Relaxed crystal structures

K2GeCl4F2 (C2/m), relaxed in r2SCAN:
{"group": "C2/m", "cell": {"a": 11.122, "b": 6.874, "c": 6.837, "beta": 126.91}, "sites": [["K", "4i", 0.25, 0, 0.793], ["Ge", "2a", 0, 0, 0], ["Cl", "8j", 0.0303, 0.2369, 0.2648], ["F", "4i", 0.1987, 0, 0.1439]]}

K2GeF6 (P63mc), relaxed in r2SCAN:
{"group": "P6_3mc", "cell": {"a": 5.697, "c": 9.262}, "sites": [["K", "2b", "1/3", "2/3", 0.875], ["K", "2a", 0, 0, 0.0987], ["Ge", "2b", "1/3", "2/3", 0.2587], ["F", "6c", 0.1811, 0.8189, 0.3661], ["F", "6c", 0.4817, 0.5183, 0.1442]]}

GeF3 (R-3), relaxed in r2SCAN:
{"group": "R-3", "cell": {"a": 5.155, "c": 14.162}, "sites": [["Ge", "3a", 0, 0, 0], ["Ge", "3b", 0, 0, 0.5], ["F", "18f", 0.0083, 0.2897, 0.0738]]}

GeF2 (C2221), no spin, relaxed in r2SCAN:
{"group": "C222_1", "cell": {"a": 4.847, "b": 9.303, "c": 4.967}, "sites": [["Ge", "4b", 0, 0.1621, 0.25], ["F", "8c", 0.1987, 0.3044, 0.4243]]}

GeF2 (Ama2), no spin, relaxed in r2SCAN:
{"group": "Ama2", "cell": {"a": 5.478, "b": 7.727, "c": 4.771}, "sites": [["Ge", "4b", 0.25, 0.1787, 0], ["F", "4a", 0, 0, 0.0631], ["F", "4b", 0.25, 0.135, 0.6313]]}

K3GeClF6 (P63mc), relaxed in r2SCAN:
{"group": "P6_3mc", "cell": {"a": 8.062, "c": 6.819}, "sites": [["K", "6c", 0.1755, 0.8245, 0], ["Ge", "2b", "1/3", "2/3", 0.4577], ["Cl", "2a", 0, 0, 0.2557], ["F", "6c", 0.2269, 0.7731, 0.606], ["F", "6c", 0.4386, 0.5614, 0.2999]]}

GeF2 (Pnma), relaxed in r2SCAN:
{"group": "Pnma", "cell": {"a": 8.453, "b": 5.27, "c": 4.416}, "sites": [["Ge", "4c", 0.1109, 0.25, 0.2507], ["F", "4a", 0, 0, 0], ["F", "4c", 0.2725, 0.25, 0.9832]]}

Ge3F8 (C2/m), relaxed in r2SCAN:
{"group": "C2/m", "cell": {"a": 12.855, "b": 5.16, "c": 4.935, "beta": 105.94}, "sites": [["Ge", "2a", 0, 0, 0], ["Ge", "4i", 0.3332, 0, 0.261], ["F", "4i", 0.1222, 0, 0.2672], ["F", "4i", 0.2669, 0, 0.8907], ["F", "8j", 0.0519, 0.2496, 0.8067]]}

Ge3F8 (P-1), no spin, relaxed in r2SCAN:
{"group": "P-1", "cell": {"a": 4.981, "b": 5.17, "c": 6.551, "alpha": 72.59, "beta": 73.59, "gamma": 87.83}, "sites": [["Ge", "1a", 0, 0, 0], ["Ge", "2i", 0.2649, 0.3737, 0.3315], ["F", "2i", 0.1082, 0.698, 0.5345], ["F", "2i", 0.1693, 0.6767, 0.0776], ["F", "2i", 0.219, 0.1523, 0.1188], ["F", "2i", 0.2601, 0.0994, 0.742]]}

GeF3 (P21), relaxed in r2SCAN:
{"group": "P2_1", "cell": {"a": 5.511, "b": 4.91, "c": 8.593, "beta": 92.43}, "sites": [["Ge", "2a", 0.6314, 0.091, 0.1336], ["Ge", "2a", 1.0326, 0.5, 0.3342], ["F", "2a", 0.8815, 0.2246, 0.0469], ["F", "2a", 0.7921, 0.8041, 0.2113], ["F", "2a", 0.7148, 0.3014, 0.3095], ["F", "2a", 0.3635, 0.0016, 0.2167], ["F", "2a", 0.5468, 0.9043, 0.9493], ["F", "2a", 0.0965, 0.1625, 0.492]]}

GeF3 (P21), relaxed in PBE0:
{"group": "P2_1", "cell": {"a": 6.247, "b": 4.981, "c": 8.356, "beta": 93.68}, "sites": [["Ge", "2a", 0.6326, 0.091, 0.1326], ["Ge", "2a", 0.0081, 0.5039, 0.3272], ["F", "2a", 0.8395, 0.218, 0.0285], ["F", "2a", 0.7892, 0.8146, 0.208], ["F", "2a", 0.7282, 0.3076, 0.3061], ["F", "2a", 0.4106, 0.0062, 0.2319], ["F", "2a", 0.5357, 0.8952, 0.9504], ["F", "2a", 0.081, 0.1665, 0.4885]]}

GeF3 (P21/m), relaxed in PBE0:
{"group": "P2_1/m", "cell": {"a": 5.742, "b": 5.284, "c": 8.848, "beta": 95.21}, "sites": [["Ge", "2e", 0.1605, 0.25, 0.1226], ["Ge", "2e", 0.4503, 0.25, 0.6645], ["F", "2a", 0, 0, 0], ["F", "2e", 0.3714, 0.25, -0.0029], ["F", "2e", 0.6079, 0.25, 0.5007], ["F", "2e", 0.9308, 0.25, 0.2339], ["F", "4f", 0.3095, 0.0028, 0.2384]]}

GeF3 (P21/c), relaxed in r2SCAN:
{"group": "P2_1/c", "cell": {"a": 5.41, "b": 5.039, "c": 17.317, "beta": 90.87}, "sites": [["Ge", "4e", 0.3723, 0.343, 0.1839], ["Ge", "4e", 0.969, 0.9117, 0.0897], ["F", "4e", 0.111, 0.2383, 0.2307], ["F", "4e", 0.229, 0.6302, 0.1427], ["F", "4e", 0.2793, 0.1339, 0.1], ["F", "4e", 0.6519, 0.4092, 0.1414], ["F", "4e", 0.4655, 0.5319, 0.273], ["F", "4e", 0.1064, 0.784, -0.0002]]}

GeF3 (P21/c), relaxed in r2SCAN:
{"group": "P2_1/c", "cell": {"a": 10.144, "b": 4.885, "c": 13.418, "beta": 137.2}, "sites": [["Ge", "4e", 0.8714, 0.0053, 0.2526], ["Ge", "4e", 0.7072, 0.614, 0.359], ["F", "4e", 1.0444, -0.1227, 0.4308], ["F", "4e", 0.6821, 0.8043, 0.2138], ["F", "4e", 0.8274, 0.2975, 0.3025], ["F", "4e", 0.708, 0.0902, 0.0699], ["F", "4e", 0.0743, 0.1859, 0.2977], ["F", "4e", 0.4758, 0.4254, 0.199]]}

GeF3 (P-1), relaxed in r2SCAN:
{"group": "P-1", "cell": {"a": 4.885, "b": 5.266, "c": 9.607, "alpha": 102.29, "beta": 91.52, "gamma": 116.14}, "sites": [["Ge", "1a", 0, 0, 0], ["Ge", "1f", 0.5, 0, 0.5], ["Ge", "2i", 0.2336, 0.442, 0.7652], ["F", "2i", 0.1808, 0.9268, 0.3712], ["F", "2i", 0.204, 0.8111, 0.0305], ["F", "2i", 0.2245, 0.1236, 0.8522], ["F", "2i", 0.2502, 0.7468, 0.5865], ["F", "2i", 0.2801, 0.3277, 0.1291], ["F", "2i", 0.4415, 0.3005, 0.6185]]}
